Relaxed structures from a DFT study of C on O's site in a stack of amorphous SiO2 between TaN(001) electrodes with 4.0 more O per nm²

They can include metastable forms and reference structures, such as a clean host or a free molecule. Learned potentials proposed many of the starting structures, and made any amorphous part.

A periodic cell (CN65O103Si47Ta65), relaxed in r2SCAN:
281
Lattice="11.2093 0 0 0 11.2093 0 0.1542 0.5646 28.8184" pbc="T T T"
N 11.199 0.731 0.042
N 8.582 2.351 0.043
Ta 10.741 2.916 0.034
Ta 9.867 7.247 0.03
N 0.865 7.614 0.031
N 1.678 3.239 0.058
N 5.978 4.17 0.062
N 10.255 5.046 0.149
N 3.366 5.959 0.094
N 7.691 6.799 0.081
Ta 7.198 8.946 0.099
Ta 9.077 0.198 0.226
Ta 2.184 1.023 0.206
N 8.139 4.673 1.601
Ta 5.17 8.595 2.03
N 6.388 2 2.097
N 4.006 3.904 2.092
N 1.083 5.292 2.093
N 5.506 6.367 2.13
Ta 9.515 9.49 2.135
Ta 2.578 10.258 2.061
Ta 11.024 0.609 2.24
Ta 4.139 1.691 2.171
N 10.791 2.862 2.193
Ta 1.861 3.265 2.229
Ta 3.222 5.943 2.235
N 9.898 7.253 2.198
Ta 0.948 7.486 2.243
N 3.018 8.105 2.197
N 0.497 9.698 2.247
Ta 6.769 10.925 2.159
N 8.816 0.443 2.313
Ta 8.53 2.624 2.279
Ta 6.161 4.229 2.289
Ta 10.122 5.005 2.303
Ta 7.742 6.634 2.309
N 7.404 8.803 2.26
N 4.653 10.759 2.307
N 1.957 1.118 2.354
N 5.031 8.389 4.247
Ta 6.474 2.2 4.26
Ta 10.584 2.928 4.279
Ta 3.759 3.646 4.255
Ta 1.303 5.579 4.263
Ta 5.686 6.308 4.3
Ta 9.812 7.045 4.336
N 9.372 9.231 4.331
N 2.526 10.244 4.325
N 6.875 11.209 4.342
N 0.039 0.884 4.389
N 4.407 1.521 4.363
N 1.551 3.4 4.425
Ta 8.14 4.613 4.415
N 3.517 5.841 4.434
N 0.679 7.731 4.387
Ta 9.087 0.22 4.501
Ta 7.153 8.99 4.487
Ta 0.292 9.905 4.481
Ta 4.734 10.545 4.532
Ta 2.212 1.288 4.594
N 8.553 2.407 4.556
N 5.909 4.222 4.576
N 10.364 5 4.593
N 7.713 6.836 4.56
Ta 2.894 8.003 4.552
N 6.37 2.006 6.549
N 1.219 5.415 6.526
N 9.981 7.322 6.536
Ta 0.996 7.58 6.546
Ta 5.259 8.631 6.506
Ta 6.802 10.961 6.543
N 8.857 0.483 6.617
Ta 11.048 0.604 6.561
Ta 4.118 1.685 6.554
Ta 1.778 3.217 6.63
N 3.783 3.857 6.569
N 8.022 4.618 6.567
Ta 3.25 6.021 6.581
Ta 9.431 9.501 6.551
Ta 2.522 10.111 6.556
N 1.995 1.014 6.733
N 10.769 2.856 6.735
N 5.578 6.382 6.681
N 7.418 8.791 6.661
N 0.393 9.68 6.688
N 4.618 10.767 6.711
Ta 8.59 2.61 6.834
Ta 5.837 4.186 6.832
Ta 10.248 5.094 6.8
Ta 7.893 6.676 6.765
N 3.16 8.113 6.764
N 11.169 0.676 8.748
N 4.285 1.649 8.707
Ta 6.455 2.2 8.68
N 3.375 5.915 8.736
Ta 9.882 7.029 8.712
N 0.843 7.567 8.728
N 5.151 8.502 8.682
N 9.451 9.257 8.707
N 2.519 10.198 8.731
N 6.808 11.154 8.71
Ta 8.986 0.208 8.785
N 1.727 3.301 8.833
Ta 8.243 4.523 8.781
Ta 4.782 10.565 8.842
Ta 2.208 1.247 8.876
Ta 3.996 3.837 8.932
N 7.684 6.765 8.898
Ta 2.876 8.051 8.912
Ta 7.274 8.993 8.855
Ta 0.349 9.8 8.871
N 8.595 2.368 9.045
Ta 10.693 2.834 9.05
Ta 5.585 6.298 8.972
N 6.149 4.28 9.083
N 10.357 4.918 9.059
Ta 1.252 5.423 9.368
O 8.782 11.229 10.645
O 3.203 8.279 10.749
O 7.103 8.946 10.738
O 4.626 10.834 10.731
O 2.435 1.069 10.772
O 5.199 6.614 10.84
O 0.211 9.507 10.753
O 4.192 3.688 10.857
O 11.005 2.329 10.951
C 1.38 5.565 11.176
O 9.554 7.617 11.333
Si 3.638 0.494 11.692
O 6.718 3.108 11.715
O 9.143 3.762 11.677
Si 4.238 7.557 11.781
Si 10.547 8.855 11.932
Si 5.105 3.13 12.054
O 7.617 5.663 12.103
Si 10.082 2.552 12.246
Si 8.626 11.113 12.229
Si 6.701 9.091 12.305
O 4.536 1.65 12.394
Si 7.793 4.089 12.511
Si 8.589 6.89 12.521
O 5.164 8.668 12.54
O 9.062 1.355 12.73
O 9.675 9.976 12.69
O 7.146 10.612 12.711
Si 2.065 5.717 12.813
O 2.951 10.757 12.811
O 3.333 6.788 12.853
O 7.635 8.042 13.121
O 0.225 8.231 13.107
O 5.263 4.1 13.338
O 2.759 4.386 13.431
O 9.646 6.363 13.611
O 10.585 2.967 13.749
O 8.153 3.852 14.091
O 1.061 6.03 14.068
Si 11.043 7.029 14.132
Si 2.503 10.824 14.334
Si 4.058 4.447 14.362
O 1.078 0.396 14.734
Si 9.42 3.134 14.897
O 1.972 9.466 15.141
O 4.583 5.719 15.226
O 3.701 11.457 15.238
O 3.821 3.238 15.393
O 8.773 1.8 15.603
O 10.754 7.484 15.629
O 6.214 2.258 15.902
Si 0.949 10.502 15.972
O 10.117 3.925 16.146
O 10.688 9.973 16.381
Si 7.5 1.545 16.566
Si 4.863 2.855 16.551
Si 4.885 5.735 16.828
Si 10.205 8.438 16.787
O 7.1 11.187 16.773
Si 3.516 11.501 16.865
O 8.615 8.127 16.993
O 6.114 6.777 17.104
O 1.938 11.11 17.164
O 5.292 4.225 17.323
O 4.067 1.735 17.404
O 3.426 6.007 17.506
O 4.545 10.442 17.521
Si 10.831 3.647 17.584
O 1.045 4.477 17.685
O 10.989 2.017 17.819
Si 7.251 7.715 17.83
Si 6.106 10.575 17.93
O 7.723 2.19 18.061
O 11.098 8.163 18.085
O 6.565 9.089 18.271
Si 2.284 5.295 18.417
O 9.854 4.143 18.793
Si 0.466 1.33 19.135
O 1.972 1.864 19.078
O 7.7 6.963 19.17
O 6.263 11.565 19.205
O 1.66 6.522 19.264
O 3.071 4.238 19.37
Si 0.341 7.429 19.436
Si 7.29 1.585 19.504
O 0.472 10.947 19.45
O 10.338 6.463 19.805
Si 2.808 2.803 20.061
O 8.615 1.006 20.23
Si 9.844 4.988 20.167
O 4.114 1.907 20.334
O 11.001 1.97 20.467
O 6.523 2.626 20.52
O 0.57 8.555 20.555
O 8.37 5.201 20.845
Si 7.905 6.756 20.754
Si 0.498 10.128 20.869
O 7.795 9.994 21.173
O 10.854 4.422 21.278
Si 5.289 2.014 21.421
O 1.939 3.083 21.414
Si 8.852 11.194 21.461
Si 0.328 3.003 21.569
O 6.64 7.507 21.556
O 8.968 7.715 21.607
O 10.338 10.575 21.62
O 1.79 10.393 21.84
Si 7.713 8.663 22.081
O 6.032 0.785 22.193
O 4.419 2.599 22.687
O 8.521 0.713 22.884
O 11.079 2.506 23.021
Si 2.344 10.233 23.369
Si 7.046 1.016 23.454
O 7.653 9.257 23.574
O 3.638 11.239 23.554
Si 3.722 1.653 23.839
O 2.85 8.768 23.882
O 2.167 1.866 24.058
O 6.978 2.513 24.089
O 1.033 10.475 24.283
Si 0.696 2.36 24.389
O 6.535 11.301 24.657
O 8.653 7.556 24.924
O 1.069 3.821 24.966
O 5.699 4.585 25.026
O 3.926 6.619 24.988
Si 8.425 9.148 24.997
Si 3.726 8.23 25.141
O 5.143 9.013 25.054
O 9.708 10.129 25.069
O 4.562 2.111 25.151
O 10.511 5.696 25.151
O 11.084 1.303 25.324
Si 5.939 2.992 25.254
Si 11.14 10.868 25.373
Si 5.947 10.242 25.705
Si 4.799 5.606 25.91
Si 9.409 6.574 25.921
Si 0.339 4.788 25.993
O 7.389 9.551 26.264
O 3.107 8.529 26.639
O 6.552 2.717 26.745
O 8.422 5.532 26.675
O 0.392 10.427 26.845
O 5.091 11.018 26.801
O 3.961 4.605 26.886
O 1.268 5.767 26.881
O 5.676 6.601 26.865
O 10.787 3.724 26.97
O 10.094 7.604 26.96
Ta 8.209 4.912 28.461
Ta 3.178 8.699 28.547
N 5.297 8.962 28.582
N 2.66 10.725 28.625
N 4.43 2.107 28.747
Ta 6.516 2.567 28.66
Ta 5.791 6.937 28.746
N 9.499 9.89 28.72
Ta 3.925 4.27 28.786
Ta 1.394 6.045 28.79
Ta 0.459 10.289 28.764
Ta 4.863 11.084 28.751
N 7.022 11.697 28.78

A periodic cell (CN65O103Si47Ta65), relaxed in r2SCAN:
281
Lattice="11.2093 0 0 0 11.2093 0 0.1542 0.5646 28.8184" pbc="T T T"
N 8.62 2.365 0.046
Ta 10.787 2.939 0.025
N 1.71 3.214 0.031
N 9.463 9.303 0.025
N 5.975 4.181 0.065
N 10.28 5.05 0.143
N 3.367 5.962 0.105
N 7.716 6.807 0.105
Ta 9.932 7.193 0.059
Ta 9.099 0.206 0.243
Ta 2.114 0.995 0.175
Ta 7.219 8.967 0.15
N 8.178 4.667 1.606
Ta 2.586 10.178 2.016
N 6.412 1.974 2.079
N 4.03 3.914 2.102
N 1.106 5.304 2.073
N 5.524 6.344 2.125
Ta 5.277 8.569 2.102
Ta 6.813 10.917 2.148
Ta 11.068 0.58 2.207
Ta 4.162 1.714 2.214
N 10.818 2.847 2.219
Ta 1.876 3.29 2.23
Ta 3.245 5.943 2.241
N 9.905 7.24 2.219
Ta 0.947 7.492 2.237
N 3.079 8.085 2.203
Ta 9.528 9.511 2.188
N 4.666 10.739 2.24
N 8.861 0.446 2.336
N 2.009 1.092 2.297
Ta 8.558 2.617 2.275
Ta 6.186 4.213 2.279
Ta 10.153 4.992 2.327
Ta 7.756 6.624 2.316
N 7.481 8.788 2.321
N 0.487 9.662 2.302
Ta 6.524 2.187 4.245
Ta 10.617 2.901 4.326
Ta 3.809 3.625 4.268
Ta 1.356 5.543 4.277
Ta 5.723 6.32 4.288
Ta 9.865 7.012 4.333
N 5.044 8.368 4.287
N 2.593 10.206 4.299
N 6.918 11.184 4.33
N 0.058 0.834 4.379
N 4.458 1.491 4.367
Ta 8.175 4.602 4.402
N 3.564 5.825 4.434
N 0.699 7.67 4.447
N 9.43 9.194 4.387
Ta 9.115 0.183 4.531
Ta 2.25 1.257 4.527
N 8.592 2.374 4.541
N 1.601 3.356 4.47
Ta 2.885 7.951 4.525
Ta 7.213 8.957 4.508
Ta 4.807 10.518 4.47
N 5.953 4.221 4.566
N 10.413 4.979 4.595
N 7.768 6.801 4.608
Ta 0.367 9.85 4.555
Ta 4.155 1.658 6.532
N 6.396 1.969 6.501
N 3.872 3.842 6.548
N 8.093 4.623 6.548
Ta 5.331 8.626 6.504
Ta 2.436 10.092 6.53
Ta 6.843 10.96 6.537
N 8.912 0.443 6.648
Ta 11.108 0.539 6.589
N 2.029 0.989 6.636
N 1.251 5.365 6.562
Ta 3.296 5.985 6.588
N 10.012 7.172 6.598
Ta 1.03 7.502 6.644
Ta 9.481 9.469 6.575
N 4.611 10.72 6.637
N 10.835 2.771 6.749
Ta 1.829 3.201 6.702
N 5.603 6.368 6.7
N 3.215 8.114 6.66
N 7.475 8.777 6.688
Ta 8.605 2.599 6.821
Ta 5.934 4.166 6.814
Ta 10.307 4.926 6.841
N 0.385 9.581 6.788
Ta 7.897 6.66 6.853
Ta 6.512 2.201 8.649
N 4.346 1.618 8.669
N 5.168 8.51 8.67
N 2.555 10.2 8.69
N 6.84 11.198 8.739
Ta 8.956 0.216 8.823
N 11.181 0.576 8.813
Ta 2.211 1.178 8.803
Ta 8.292 4.594 8.835
N 3.37 5.888 8.777
Ta 9.795 7.118 8.812
N 0.884 7.433 8.839
Ta 2.96 8.047 8.789
N 9.479 9.271 8.752
Ta 4.848 10.621 8.802
N 1.834 3.443 8.917
Ta 4.034 3.785 8.868
Ta 7.25 9.012 8.876
Ta 0.438 9.797 8.937
N 8.747 2.42 8.96
Ta 5.601 6.298 8.97
N 7.599 6.875 8.974
Ta 11.041 2.71 9.102
N 6.202 4.271 9.062
C 10.619 4.885 9.08
Ta 1.455 5.444 9.561
N 9.677 5.486 9.969
O 2.44 1.063 10.725
O 3.184 8.294 10.678
O 4.637 10.825 10.698
O 8.813 11.274 10.705
O 4.164 3.664 10.815
O 7.108 9.012 10.763
O 0.269 9.489 10.821
O 5.181 6.642 10.854
O 11.105 2.348 11.068
O 1.668 5.41 11.421
O 9.541 7.715 11.404
Si 3.623 0.469 11.643
Si 4.236 7.655 11.724
O 6.683 3.115 11.795
O 9.126 3.649 11.758
Si 5.06 3.112 12.027
Si 10.586 8.873 12.007
O 7.623 5.653 12.111
Si 10.121 2.524 12.343
Si 6.705 9.124 12.325
Si 8.674 11.108 12.291
O 4.5 1.631 12.376
Si 7.796 4.087 12.538
Si 8.57 6.902 12.52
O 5.151 8.743 12.523
O 2.922 10.713 12.749
O 3.271 6.958 12.817
O 9.734 9.99 12.777
O 7.19 10.62 12.772
O 9.155 1.307 12.852
Si 2.278 5.682 12.97
O 7.593 8.029 13.135
O 0.263 8.164 13.149
O 5.045 4.154 13.249
O 9.624 6.356 13.617
O 10.568 3.017 13.852
O 1.014 5.861 13.963
O 8.111 3.918 14.136
Si 11.046 6.939 14.132
Si 3.896 4.659 14.257
Si 2.476 10.753 14.272
O 0.997 11.44 14.658
Si 9.363 3.21 14.962
O 4.604 5.843 15.136
O 2.044 9.391 15.138
O 3.633 11.487 15.154
O 3.616 3.416 15.27
O 8.675 1.898 15.66
O 10.844 7.325 15.67
O 6.07 2.32 15.763
Si 0.959 10.383 15.944
O 10.025 4.017 16.224
Si 4.71 2.946 16.381
Si 7.34 1.665 16.536
O 10.766 9.775 16.453
Si 4.84 5.803 16.745
O 6.997 11.298 16.746
Si 3.459 0.336 16.782
O 8.538 8.101 16.791
Si 10.163 8.269 16.786
O 6.059 6.822 17.097
O 1.895 11.122 17.097
O 5.2 4.271 17.19
O 3.945 1.819 17.255
O 3.362 6.057 17.382
O 4.485 10.508 17.472
Si 10.779 3.704 17.637
O 0.996 4.531 17.676
Si 7.229 7.766 17.739
O 10.941 2.063 17.792
Si 6.042 10.638 17.899
O 7.478 2.326 18.039
O 10.73 7.838 18.212
O 6.564 9.156 18.184
Si 2.262 5.356 18.349
O 9.874 4.178 18.911
O 1.944 1.922 19.005
Si 0.463 1.321 19.055
O 7.784 7.051 19.069
O 6.151 0.403 19.193
O 1.688 6.618 19.171
O 3.078 4.297 19.277
O 0.5 10.932 19.353
Si 7.125 1.679 19.49
Si 0.294 7.337 19.532
Si 2.73 2.895 20.003
O 8.493 1.125 20.168
O 10.618 6.246 20.279
O 10.99 1.87 20.413
O 3.984 1.972 20.401
Si 9.782 4.89 20.37
O 6.372 2.69 20.547
O 0.535 8.585 20.497
Si 7.87 6.847 20.665
O 8.264 5.287 20.819
Si 0.445 10.154 20.799
O 7.688 10.1 21.123
O 1.785 3.281 21.276
Si 8.778 11.282 21.367
Si 5.152 2.101 21.495
O 6.603 7.595 21.456
O 8.933 7.83 21.479
O 10.245 10.611 21.468
Si 0.258 2.84 21.589
O 10.413 4.049 21.589
O 1.703 10.405 21.819
Si 7.673 8.749 22.002
O 5.932 0.896 22.266
O 8.486 0.785 22.808
O 4.255 2.681 22.759
O 0.19 2.029 22.965
Si 2.26 10.281 23.351
Si 7.041 1.09 23.451
O 7.657 9.282 23.518
O 3.487 11.365 23.51
O 2.803 8.842 23.903
Si 3.686 1.72 23.977
O 7.044 2.585 24.094
O 0.957 10.553 24.259
Si 0.696 2.274 24.468
O 2.257 1.97 24.651
O 0.738 3.865 24.717
O 6.593 11.339 24.656
O 8.554 7.562 24.93
O 5.726 4.634 25.046
O 3.95 6.683 24.986
O 5.101 9.11 25.024
Si 8.382 9.16 24.968
O 9.679 10.114 25.075
O 4.706 2.091 25.174
O 10.451 5.792 25.167
Si 3.701 8.294 25.153
Si 6.019 3.048 25.275
O 10.991 1.3 25.408
Si 11.092 10.865 25.405
Si 5.956 10.293 25.695
Si 0.257 4.796 25.917
Si 4.816 5.665 25.915
Si 9.331 6.62 25.946
O 7.365 9.561 26.245
O 8.387 5.536 26.691
O 3.098 8.55 26.657
O 6.617 2.763 26.766
O 1.27 5.705 26.815
O 0.405 10.391 26.844
O 5.12 11.051 26.816
O 3.98 4.648 26.883
O 5.684 6.66 26.88
O 10.799 3.728 26.955
O 10.017 7.651 26.979
Ta 8.181 4.909 28.475
N 2.742 10.786 28.514
Ta 3.058 8.698 28.588
Ta 6.573 2.564 28.679
Ta 1.422 5.965 28.724
N 5.244 8.992 28.691
N 11.336 1.319 28.795
N 4.418 2.139 28.802
Ta 3.935 4.296 28.781
Ta 5.826 6.977 28.763
N 1.001 8.147 28.802
Ta 0.619 10.346 28.765
Ta 4.869 11.114 28.751
N 7.053 11.694 28.768

A periodic cell (N65O104Si47Ta65), relaxed in r2SCAN:
281
Lattice="11.2093 0 0 0 11.2093 0 0.1542 0.5646 28.8184" pbc="T T T"
Ta 10.765 2.916 0.033
Ta 9.901 7.293 0.046
N 0.886 7.593 0.043
N 0.008 0.729 0.068
N 8.614 2.355 0.06
N 1.711 3.242 0.06
N 6.012 4.184 0.074
N 10.28 5.063 0.147
N 3.364 5.957 0.097
N 7.702 6.817 0.109
Ta 7.204 8.946 0.115
Ta 9.104 0.209 0.235
Ta 2.227 1.038 0.2
N 8.179 4.702 1.627
Ta 5.189 8.591 2.039
N 6.42 2.011 2.107
N 4.033 3.907 2.1
N 1.123 5.292 2.087
N 5.516 6.367 2.134
Ta 9.553 9.484 2.141
Ta 2.606 10.255 2.066
Ta 4.167 1.699 2.151
N 10.822 2.862 2.197
Ta 1.89 3.257 2.235
Ta 3.238 5.941 2.24
N 9.911 7.262 2.219
N 3.039 8.102 2.199
Ta 6.781 10.918 2.191
N 8.835 0.444 2.288
Ta 11.051 0.612 2.271
Ta 8.563 2.644 2.292
Ta 6.195 4.235 2.296
Ta 10.181 5.015 2.312
Ta 7.75 6.658 2.329
Ta 0.96 7.492 2.27
N 7.435 8.82 2.27
N 0.532 9.714 2.292
N 4.672 10.763 2.292
N 1.986 1.113 2.351
N 4.436 1.528 4.325
Ta 6.494 2.208 4.284
Ta 10.613 2.951 4.297
Ta 3.794 3.659 4.271
Ta 1.318 5.58 4.272
Ta 5.717 6.34 4.295
Ta 9.829 7.03 4.338
N 5.04 8.406 4.261
N 2.572 10.235 4.332
N 6.927 11.209 4.34
Ta 9.15 0.216 4.447
N 0.077 0.901 4.409
Ta 8.175 4.634 4.42
N 3.545 5.854 4.437
N 0.688 7.731 4.426
N 9.406 9.23 4.378
N 8.59 2.399 4.534
N 1.583 3.403 4.452
Ta 7.191 8.975 4.487
Ta 0.331 9.898 4.541
Ta 4.782 10.556 4.514
Ta 2.243 1.283 4.581
N 5.945 4.246 4.573
N 7.75 6.817 4.629
Ta 2.904 7.989 4.559
N 10.383 5.013 4.681
Ta 4.125 1.666 6.52
N 6.334 1.944 6.492
Ta 5.308 8.63 6.508
Ta 6.804 10.96 6.53
N 8.903 0.436 6.562
Ta 11.107 0.584 6.573
Ta 1.828 3.213 6.631
N 3.87 3.858 6.561
N 8.193 4.607 6.591
Ta 3.295 6.024 6.615
N 9.994 7.201 6.641
Ta 1.018 7.553 6.581
Ta 9.47 9.482 6.609
Ta 2.449 10.172 6.557
N 1.999 1.054 6.735
N 10.772 2.816 6.738
N 1.267 5.386 6.68
N 5.585 6.383 6.692
N 3.174 8.167 6.7
N 7.463 8.786 6.678
N 4.598 10.732 6.675
Ta 8.476 2.54 6.783
Ta 5.981 4.176 6.816
N 0.387 9.624 6.779
Ta 10.405 4.98 6.944
Ta 7.842 6.661 6.878
N 4.293 1.645 8.663
Ta 6.515 2.224 8.655
N 5.173 8.526 8.683
N 2.523 10.237 8.736
N 6.826 11.164 8.685
Ta 9.011 0.174 8.76
N 11.179 0.699 8.771
Ta 8.292 4.642 8.815
N 3.415 5.915 8.753
Ta 9.85 7.141 8.797
N 0.881 7.566 8.769
Ta 2.935 8.093 8.829
N 9.464 9.26 8.794
Ta 4.794 10.623 8.806
Ta 2.173 1.226 8.89
N 8.693 2.439 8.925
N 1.796 3.319 8.85
Ta 4.07 3.837 8.891
Ta 7.284 8.964 8.888
Ta 10.781 2.948 9.042
Ta 5.633 6.35 8.974
Ta 0.388 9.818 8.953
N 6.2 4.313 9.082
Ta 1.184 5.36 9.082
N 7.721 6.817 9.099
N 10.296 5.076 9.288
O 8.741 11.324 10.632
O 3.169 8.312 10.695
O 4.623 10.844 10.71
O 2.441 1.1 10.776
O 4.206 3.684 10.825
O 5.209 6.67 10.847
O 7.058 9.031 10.767
O 0.208 9.513 10.838
O 11.008 2.458 10.989
O 1.483 5.476 11.028
O 9.523 7.68 11.448
Si 3.645 0.497 11.68
O 6.736 3.157 11.737
O 9.142 3.886 11.741
Si 4.202 7.606 11.723
Si 5.117 3.13 12.027
Si 10.493 8.945 12.029
O 7.549 5.741 12.185
Si 8.557 11.217 12.211
Si 10.061 2.643 12.272
Si 6.611 9.194 12.313
O 4.554 1.65 12.376
Si 2.021 5.657 12.547
O 5.077 8.72 12.541
Si 7.772 4.165 12.558
Si 8.484 6.993 12.604
O 9.013 1.455 12.715
O 3.211 6.77 12.683
O 9.602 10.09 12.708
O 7.07 10.72 12.698
O 2.934 10.753 12.782
O 7.529 8.157 13.162
O 5.206 4.111 13.307
O 2.692 4.372 13.266
O 0.12 8.348 13.265
O 0.827 5.93 13.599
O 10.551 3.02 13.8
O 9.484 6.506 13.764
O 8.121 3.923 14.141
Si 10.988 7.003 14.116
Si 3.955 4.452 14.266
Si 2.511 10.744 14.313
O 1.029 11.386 14.749
Si 9.386 3.2 14.947
O 4.449 5.748 15.113
O 2.128 9.345 15.143
O 3.679 11.469 15.187
O 3.718 3.246 15.308
O 8.736 1.864 15.634
O 10.985 7.219 15.706
O 6.146 2.236 15.8
Si 1.039 10.288 16
O 10.061 3.98 16.223
Si 4.798 2.853 16.44
Si 7.432 1.598 16.546
O 10.861 9.65 16.52
Si 4.835 5.748 16.703
O 8.613 7.972 16.763
Si 10.242 8.14 16.813
O 7.121 11.224 16.752
Si 3.541 11.472 16.818
O 6.075 6.778 16.978
O 5.254 4.236 17.169
O 1.991 11.013 17.153
O 4.048 1.73 17.337
O 3.404 6.023 17.421
O 4.591 10.415 17.438
Si 10.811 3.669 17.643
O 1.038 4.481 17.683
Si 7.268 7.666 17.675
O 10.952 2.027 17.809
Si 6.141 10.559 17.881
O 7.549 2.268 18.046
O 6.661 9.073 18.152
O 10.733 7.682 18.26
Si 2.304 5.298 18.367
O 9.925 4.161 18.927
O 1.96 1.865 19
O 7.755 6.917 19.016
Si 0.477 1.271 19.061
O 1.734 6.545 19.215
O 6.215 11.538 19.174
O 3.137 4.221 19.262
O 0.501 10.879 19.347
Si 7.159 1.623 19.49
Si 0.335 7.251 19.584
Si 2.75 2.835 19.997
O 8.525 1.097 20.189
O 11.023 1.8 20.435
O 3.981 1.892 20.426
Si 9.815 4.836 20.405
O 10.703 6.163 20.389
O 6.369 2.63 20.526
O 0.569 8.537 20.498
Si 7.869 6.793 20.619
O 8.294 5.247 20.826
Si 0.457 10.106 20.796
O 7.692 10.076 21.115
O 1.791 3.27 21.244
O 6.613 7.548 21.421
O 8.939 7.805 21.39
Si 8.797 11.24 21.376
Si 5.162 2.054 21.501
O 10.255 10.548 21.472
Si 0.286 2.786 21.599
O 10.393 3.949 21.621
O 1.707 10.377 21.822
Si 7.684 8.706 21.962
O 5.956 0.868 22.282
O 8.515 0.745 22.816
O 4.269 2.652 22.764
O 0.287 1.977 22.977
Si 2.263 10.261 23.353
Si 7.072 1.064 23.459
O 7.67 9.222 23.486
O 3.483 11.353 23.514
O 2.815 8.819 23.891
Si 3.709 1.7 23.995
O 7.085 2.56 24.099
O 0.971 10.523 24.279
Si 0.739 2.253 24.491
O 2.3 1.96 24.716
O 0.759 3.847 24.723
O 6.633 11.305 24.66
O 8.587 7.543 24.926
Si 8.384 9.137 24.945
O 5.74 4.61 25.032
O 3.962 6.66 24.978
O 5.117 9.093 24.999
Si 3.724 8.272 25.13
O 9.672 10.107 25.051
O 4.755 2.059 25.173
O 10.478 5.776 25.177
Si 6.057 3.031 25.276
O 11.006 1.285 25.41
Si 11.086 10.849 25.403
Si 5.964 10.271 25.693
Si 0.283 4.779 25.927
Si 4.828 5.635 25.906
Si 9.365 6.615 25.953
O 7.37 9.524 26.233
O 3.126 8.545 26.641
O 8.417 5.544 26.709
O 6.663 2.773 26.769
O 1.28 5.7 26.833
O 5.12 11.035 26.803
O 3.991 4.625 26.878
O 5.696 6.626 26.871
O 0.371 10.384 26.855
O 10.824 3.706 26.961
O 10.052 7.658 26.974
Ta 8.257 4.916 28.496
Ta 3.19 8.71 28.556
N 5.311 8.96 28.588
N 2.674 10.734 28.634
N 4.466 2.109 28.729
Ta 6.536 2.582 28.683
Ta 1.399 6.002 28.74
N 9.492 9.916 28.727
Ta 3.956 4.291 28.785
Ta 5.812 6.938 28.759
Ta 0.461 10.281 28.781
Ta 4.891 11.082 28.756
N 7.046 11.705 28.804
